Relaxed crystal structures

Na2NiAlO4 (P-1), relaxed in r2SCAN+U:
{"group": "P-1", "cell": {"a": 2.933, "b": 4.977, "c": 5.568, "alpha": 79.96, "beta": 106.58, "gamma": 92.3}, "sites": [["Ni", "1a", 0, 0, 0], ["Al", "1e", 0.5, 0.5, 0], ["Na", "2i", 0.2411, 0.2452, 0.5085], ["O", "2i", 0.4342, 0.8519, 0.8025], ["O", "2i", 0.9014, 0.3671, 0.8104]]}

Na2NiAlO4 (C2/m), relaxed in r2SCAN+U:
{"group": "C2/m", "cell": {"a": 5.114, "b": 2.85, "c": 11.138, "beta": 109.18}, "sites": [["Ni", "2a", 0, 0, 0], ["Al", "2c", 0, 0, 0.5], ["Na", "4i", 0.489, 0, 0.2499], ["O", "4i", 0.2882, 0, 0.9011], ["O", "4i", 0.2687, 0, 0.4055]]}

Na2NiAlO4 (P2/m), relaxed in r2SCAN+U:
{"group": "P2/m", "cell": {"a": 5.153, "b": 2.839, "c": 5.583, "beta": 109.51}, "sites": [["Ni", "1a", 0, 0, 0], ["Al", "1e", 0.5, 0.5, 0], ["Na", "1f", 0, 0.5, 0.5], ["Na", "1g", 0.5, 0, 0.5], ["O", "2m", 0.289, 0, 0.799], ["O", "2n", 0.7696, 0.5, 0.8155]]}
